Relaxed structures: amorphous Hf58La42 oxynitride with 10% N

A learned potential made each cell by melting and quenching, and DFT then relaxed it at 0 K.

A cell of the glass, with its volume free (Hf21La16N6O57), relaxed in r2SCAN+rVV10:
100
Lattice="11.3321 0 0 0 11.3321 0 0 0 11.3321" pbc="T T T"
N 3.809 4.594 0.01
La 2.512 8.599 0.114
O 9.169 10.126 0.142
O 5.464 2.132 0.152
O 1.536 6.531 0.294
Hf 9.5 8.162 0.56
O 7.352 0.567 0.779
O 4.571 7.436 0.795
O 0.446 4.333 0.924
O 4.346 10.842 0.974
O 1.682 2.062 1.165
La 8.11 5.275 1.249
O 8.95 3.183 1.307
O 1.54 10.492 1.289
Hf 10.917 2.562 1.48
O 10.131 6.509 1.616
Hf 4.326 5.572 1.758
Hf 2.901 0.634 1.902
Hf 8.56 10.602 2.021
O 7.791 8.583 2.081
O 10.111 0.702 2.189
O 5.972 4.469 2.197
Hf 0.81 6.009 2.22
O 10.228 9.113 2.298
La 6.28 1.961 2.447
La 5.519 8.988 2.517
O 1.797 7.751 2.738
O 4.049 2.067 2.796
O 6.71 10.994 3.018
N 2.757 5.256 3.068
O 5.085 6.792 3.301
N 11.092 2.95 3.506
La 0.718 9.747 3.48
O 8.456 5.119 3.744
O 2.537 0.123 3.798
La 8.932 7.674 4.145
O 3.713 9.045 4.116
O 9.037 10.545 4.139
Hf 10.024 1.256 4.189
N 11.271 5.959 4.173
Hf 3.239 7.061 4.249
La 2.43 3.107 4.442
O 7.952 1.689 4.591
Hf 10.094 4.393 4.619
La 6.161 4.9 4.791
O 0.055 0.196 5.002
O 6.754 8.936 4.989
Hf 7.216 10.9 5.037
O 5.297 0.216 5.37
Hf 3.49 10.587 5.476
O 10.638 8.255 5.64
O 4.27 3.6 5.7
O 4.639 6.468 5.758
O 10.107 2.57 5.909
O 7.466 6.531 5.918
O 2.235 7.16 6.011
Hf 0.3 6.523 6.137
O 1.787 9.855 6.323
O 1.435 4.465 6.429
O 7.025 3.548 6.645
O 10.085 5.225 6.57
Hf 6.002 7.796 6.578
O 3.053 0.944 6.715
Hf 8.384 2.117 6.74
N 8.002 0.092 6.894
O 4.311 9.161 6.917
La 10.847 10.343 6.915
La 5.169 1.822 7.18
La 3.453 5.284 7.534
Hf 2.501 8.617 7.879
O 7.179 8.615 8.011
O 0.381 0.902 8.099
La 0.089 3.272 8.111
La 8.165 5.366 8.124
O 5.842 6.296 8.135
O 0.744 7.365 8.1
O 9.064 2.986 8.407
Hf 2.349 0.586 8.592
O 4.55 3.53 8.58
Hf 7.748 10.393 8.707
O 9.663 10.314 8.924
O 3.418 7.476 9.245
O 4.298 0.599 9.258
O 6.931 0.914 9.262
N 1.926 10.013 9.286
O 1.497 4.808 9.409
O 10.092 5.462 9.531
O 2.049 2.22 9.735
Hf 0.359 6.473 9.873
La 5.866 7.564 10.046
O 6.369 9.8 10.253
Hf 5.272 3.7 10.367
O 7.12 4.42 10.386
La 8.418 2.209 10.564
La 11.225 10.908 10.634
O 11.143 8.289 10.732
Hf 5.573 0.215 10.753
O 10.646 1.859 10.859
O 8.004 7.119 11.017
Hf 2.009 3.714 11.063

A cell of the glass, with its volume free (Hf22La15N7O56), relaxed in r2SCAN+rVV10:
100
Lattice="11.2535 0 0 0 11.2535 0 0 0 11.2535" pbc="T T T"
Hf 9.14 7.525 0.18
O 2.923 4.876 0.348
O 9.584 9.502 0.31
O 10.287 1.135 0.43
O 6.748 10.352 0.381
O 5.619 6.458 0.573
O 4.264 9.211 0.58
O 2.048 7.895 0.719
La 4.912 0.653 0.833
Hf 1.204 6.039 0.849
O 3.139 2.201 1.098
O 8.436 3.199 1.491
O 10.563 6.716 1.468
N 7.59 7.935 1.532
O 5.461 3.302 1.64
N 0.124 4.033 1.631
La 1.037 1.545 1.803
Hf 3.601 3.961 2.006
Hf 9.489 4.885 2.039
N 0.981 10.361 2.089
Hf 2.745 9.218 2.202
La 8.276 10.23 2.192
O 6.784 0.926 2.468
Hf 6.162 6.665 2.507
O 2.059 5.676 2.708
O 3.872 10.796 2.781
O 7.327 5.067 2.854
Hf 7.015 2.816 2.968
O 4.298 7.96 3.023
O 4.542 5.438 3.422
O 2.452 3.021 3.477
O 9.774 0.092 3.747
Hf 0.815 4.296 3.685
Hf 11.221 9.959 3.822
N 10.099 4.919 4.064
O 9.684 8.569 4.125
Hf 3.054 6.761 4.233
N 1.919 8.625 4.299
O 8.418 2.503 4.428
O 6.721 7.378 4.41
O 7.299 10.215 4.363
O 5.64 3.062 4.496
La 5.047 9.692 4.482
O 1.517 5.636 5.154
Hf 8.245 0.621 5.309
La 3.882 1.987 5.394
O 0.473 3.123 5.404
La 10.767 6.898 5.4
Hf 7.963 8.626 5.444
La 5.943 5.194 5.468
O 0.592 10.851 5.493
Hf 9.63 3.547 5.736
O 4.155 7.055 5.873
O 3.633 10.868 5.869
O 6.451 0.915 6.23
Hf 2.039 9.634 6.348
O 3.422 3.956 6.461
N 9.053 10.18 6.499
O 7.921 4.244 6.634
N 9.475 1.695 6.733
O 6.213 9.018 6.681
Hf 1.46 4.27 6.844
O 8.809 7.546 6.941
O 0.617 8.253 7.001
Hf 10.603 0.094 7.128
O 10.61 5.046 7.111
O 6.326 6.319 7.482
Hf 4.933 7.655 7.677
O 3.366 9.091 7.798
O 1.379 11.213 7.822
O 1.96 5.847 7.921
La 6.927 2.497 8.036
La 5.25 10.873 8.042
O 4.102 1.746 8.068
Hf 8.72 9.224 8.423
O 1.511 3.086 8.518
La 8.358 5.746 8.451
Hf 0.615 7.11 8.725
O 7.456 10.704 8.836
Hf 2.379 1.201 8.967
O 10.108 10.613 8.972
O 5.913 4.3 9.061
La 3.589 4.675 9.316
O 3.869 6.926 9.343
O 10.006 7.63 9.363
O 5.315 8.923 9.385
O 8.7 3.091 9.543
O 1.369 8.643 9.612
O 7.657 7.905 9.883
O 3.335 10.909 9.942
Hf 3.319 8.789 10.072
O 0.57 5.643 10.235
O 6.269 1.782 10.394
La 10.872 3.294 10.356
La 8.305 0.727 10.619
O 1.245 1.42 10.591
La 0.297 10.356 10.878
La 6.816 4.169 11.171
O 8.817 5.474 11.207
Hf 6.178 8.442 11.219

A cell of the glass, with its volume free (Hf21La16N6O57), relaxed in r2SCAN+rVV10:
100
Lattice="11.4976 0 0 0 11.4976 0 0 0 11.4976" pbc="T T T"
O 2.317 1.353 0.12
O 9.392 2.046 0.237
O 5.036 7.038 0.154
O 7.614 4.03 0.469
N 0.326 10.854 0.452
O 2.754 8.145 0.562
Hf 7.414 2.006 0.697
Hf 3.825 2.543 0.765
Hf 10.989 9.021 0.871
N 9.022 9.361 0.898
O 4.939 9.516 1.033
La 11.492 1.741 1.153
La 2.634 10.631 1.29
O 0.511 7.222 1.492
O 5.01 4.085 1.641
O 7.156 11.423 1.586
O 10.213 4.221 1.707
Hf 4.323 7.648 1.922
O 4.273 0.812 1.981
La 0.783 5.081 2.209
O 2.67 3.413 2.432
Hf 5.542 10.767 2.497
O 2.907 6.3 2.741
O 1.633 0.707 2.783
O 7.517 2.496 2.774
O 11.377 9.43 2.974
O 5.403 6.404 3.144
La 8.79 10.217 3.086
O 10.334 0.854 3.179
Hf 8.917 3.993 3.22
O 3.689 9.169 3.227
Hf 4.193 4.711 3.274
O 6.466 9.388 3.691
O 8.545 5.766 3.891
Hf 0.386 11.135 3.861
La 1.704 7.953 4.133
O 5.36 0.398 4.263
La 3.165 1.647 4.282
O 10.679 3.612 4.276
O 5.295 3.478 4.615
O 0.538 5.898 4.62
Hf 6.757 1.818 4.654
La 6.918 7.229 4.658
O 8.216 0.42 4.812
O 8.962 8.528 4.795
O 1.856 10.266 4.93
Hf 10.099 1.677 5.137
O 8.42 3.078 5.123
O 2.933 4.098 5.103
N 0.806 1.823 5.371
Hf 0.91 3.951 5.506
O 10.697 11.137 5.525
La 4.417 9.89 5.607
La 10.076 6.596 5.811
O 3.063 7.867 5.991
O 3.612 0.302 6.375
O 5.397 6.184 6.448
La 8.781 10.204 6.485
Hf 4.65 4.155 6.634
O 6.445 2.092 6.664
O 8.516 5.212 6.887
La 1.264 11.489 6.927
O 9.4 1.606 7.073
O 7.487 7.907 7.087
O 6.398 10.586 7.074
O 10.504 8.33 7.232
Hf 8.051 3.228 7.256
O 0.408 4.292 7.301
O 3.886 2.758 7.726
O 3.254 5.203 7.706
Hf 3.813 7.095 7.665
O 6.26 4.262 8.062
Hf 7.094 6.108 8.06
O 4.367 9.187 8.058
La 4.744 0.825 8.343
Hf 6.47 9.12 8.39
O 2.383 1.003 8.741
N 11.386 10.815 8.814
O 5.528 7.198 8.967
Hf 10.418 9.07 9.048
O 8.747 3.232 9.109
La 1.955 3.473 9.131
N 8.451 9.764 9.204
La 9.618 1.076 9.454
O 2.781 7.336 9.503
O 7.899 5.974 9.827
Hf 1.284 0.068 10.169
O 0.186 1.889 10.191
O 5.902 9.697 10.235
O 2.97 10.297 10.433
N 11.274 8.005 10.523
Hf 4.145 8.616 10.47
O 7.606 0.604 10.598
O 3.514 3.895 10.779
La 9.534 4.6 10.836
La 5.724 4.896 10.914
Hf 1.364 6.955 11.014
O 0.753 5.062 11.116
Hf 7.65 10.214 11.115
O 5.591 2.214 11.295

A cell of the glass, with its volume free (Hf22La15N7O56), relaxed in r2SCAN+rVV10:
100
Lattice="11.2253 0 0 0 11.2253 0 0 0 11.2253" pbc="T T T"
O 8.856 0.822 0.022
Hf 1.021 2.056 0.054
O 0.761 7.306 0.13
La 8.866 9.845 0.403
O 6.818 2.301 0.552
O 5.197 10.674 0.692
La 4.23 1.655 0.956
O 11.152 9.661 1.075
O 1.772 0.335 1.194
O 4.653 3.899 1.16
La 6.079 7.491 1.228
La 2.59 5.411 1.266
O 10.851 1.794 1.623
Hf 8.58 2.063 1.588
O 1.947 3.085 1.614
O 9.24 7.466 1.643
O 9.328 3.946 1.746
O 6.992 5.238 1.738
Hf 0.144 7.753 1.993
O 11.183 5.742 2.058
O 7.234 9.452 2.15
O 2.121 7.955 2.269
O 4.458 6.309 2.406
Hf 0.113 11.194 2.394
Hf 8.791 5.748 2.596
O 9.192 0.241 2.758
Hf 5.585 10.457 2.792
O 4.458 0.882 3.124
O 4.601 8.865 3.106
O 7.3 2.22 3.174
La 0.201 3.697 3.243
La 5.397 4.371 3.438
O 10.832 9.052 3.599
O 2.366 5.472 3.799
O 7.487 6.935 3.844
Hf 3.327 7.412 3.849
La 8.488 9.086 4.125
O 0.935 0.09 4.225
O 9.742 5.314 4.256
O 6.769 10.787 4.48
Hf 8.216 1.153 4.584
N 9.694 2.564 4.866
La 3.164 1.126 5.016
O 1.303 2.643 5.096
O 4.727 6.56 5.193
O 4.195 3.359 5.258
O 6.987 4.624 5.262
N 2.002 8.085 5.375
Hf 0.528 9.449 5.39
O 9.678 11.081 5.466
Hf 6.643 6.705 5.736
Hf 11.088 1.347 5.81
Hf 9 4.279 5.827
O 4.278 10.219 5.764
La 2.445 4.795 5.99
O 7.034 8.736 6.123
O 7.019 1.429 6.243
Hf 5.956 10.909 6.515
O 10.856 4.653 6.696
O 8.674 6.299 6.671
N 1.392 11.024 6.912
N 10.604 8.713 6.959
La 5.691 3.308 7.072
O 4.413 1.127 7.213
La 3.152 8.857 7.3
Hf 10.576 6.681 7.53
O 10.525 1.924 7.625
O 8.097 3.717 7.645
O 6.255 6.022 7.645
N 2.164 2.972 7.88
O 3.78 5.303 7.906
La 8.122 8.798 8.231
O 5.245 8.491 8.321
Hf 2.644 0.951 8.446
Hf 0.329 3.577 8.41
Hf 0.129 10.212 8.424
O 6.595 10.812 8.452
O 0.638 5.635 8.685
Hf 7.865 5.456 8.824
O 1.406 8.876 9.044
La 8.662 1.71 9.183
Hf 4.913 6.648 9.22
N 9.397 6.768 9.181
O 9.49 10.422 9.167
O 3.625 10.595 9.303
Hf 3.254 3.999 9.441
O 5.272 3.503 9.517
O 0.992 0.432 9.691
Hf 5.418 9.872 9.964
O 10.641 2.805 10.101
O 2.999 1.992 10.242
O 8.249 4.082 10.254
N 6.49 6.11 10.3
O 3.593 5.716 10.447
O 1.453 4.022 10.473
O 7.149 8.946 10.464
O 4.414 8.218 10.734
La 10.611 5.477 10.863
Hf 6.367 4.184 11.221
La 2.2 9.349 11.176

A cell of the glass, with its volume free (Hf21La16N6O57), relaxed in r2SCAN+rVV10:
100
Lattice="11.2962 0 0 0 11.2962 0 0 0 11.2962" pbc="T T T"
Hf 3.133 11.031 0.182
O 5.614 4.045 0.347
Hf 10.81 10.328 0.501
O 2.976 6.44 0.67
O 10.622 3.14 0.94
La 8.667 4.593 0.879
O 10.894 6.719 0.874
Hf 7.552 8.053 0.945
O 8.885 9.716 0.953
La 1.062 4.878 1.164
Hf 6.177 2.184 1.332
O 3.257 3.722 1.432
O 7.096 0.431 1.718
Hf 2.576 8.17 1.67
O 6.975 6.26 1.804
O 0.748 9.108 1.846
La 4.78 5.565 1.998
O 3.482 10.158 2.014
O 10.591 0.13 2.288
O 7.476 3.257 2.482
O 6.511 8.986 2.547
O 8.849 7.843 2.627
O 1.495 6.785 2.736
O 10.102 5.213 2.805
O 1.991 1.355 2.858
Hf 10.811 7.425 2.873
O 5.079 2.148 3.022
La 11.076 2.287 3.014
O 4.034 7.829 3.09
La 8.597 10.304 3.226
Hf 3.196 2.872 3.456
O 1.43 3.991 3.541
Hf 4.912 9.798 3.493
La 1.287 10.595 3.811
O 4.264 4.749 4.132
O 10.712 9.172 4.102
La 6.978 7.106 4.206
O 6.332 11.152 4.384
La 7.027 2.282 4.658
O 9.442 2.84 4.747
O 3.442 10.453 4.745
Hf 9.961 4.961 4.795
La 2.322 6.2 4.84
O 11.135 6.616 4.839
O 8.06 8.948 5.118
O 0.461 1.163 5.372
O 3.387 2.327 5.421
O 5.381 8.765 5.37
N 8.382 5.855 5.497
O 2.081 8.24 6.047
Hf 6.915 10.282 6.141
O 8.4 0.403 6.16
La 10.12 8.421 6.26
Hf 10.359 2.213 6.533
Hf 3.662 9.345 6.471
Hf 2.151 1.366 6.661
O 10.596 4.231 6.66
O 2.553 4.925 6.696
O 6.864 3.064 6.927
La 4.548 3.919 7.042
O 2.371 10.786 7.158
O 5.256 10.551 7.383
O 8.01 9.419 7.726
O 10.78 10.291 7.652
O 0.757 2.282 7.783
La 8.626 5.384 7.84
O 3.506 1.949 8.077
O 10.199 7.044 8.147
O 6.386 6.208 8.189
N 9.353 1.96 8.277
Hf 9.086 11.125 8.315
La 1.15 4.75 8.429
O 3.794 8.208 8.353
La 1.417 9.482 8.918
Hf 4.877 0.771 9.021
Hf 7.452 2.457 8.974
La 6.155 8.604 8.981
N 6.985 0.408 9.153
O 5.449 2.967 9.229
N 3.82 5.031 9.458
O 1.366 6.888 9.54
O 3.626 10.663 9.591
O 7.743 4.354 9.764
Hf 5.878 5.223 9.871
O 10.559 4.916 9.989
Hf 3.33 7.004 9.998
La 10.983 2.129 10.18
Hf 10.488 6.979 10.209
N 9.671 0.041 10.329
O 1.74 3.361 10.447
O 11.064 8.904 10.416
O 5.394 6.986 10.721
O 8.481 7.044 10.712
Hf 3.709 3.263 10.754
O 1.205 0.081 11.05
O 6.666 9.476 11.009
O 7.687 2.116 11.096
O 2.83 8.88 11.074
Hf 7.75 11.256 11.132
N 4.474 1.319 11.175
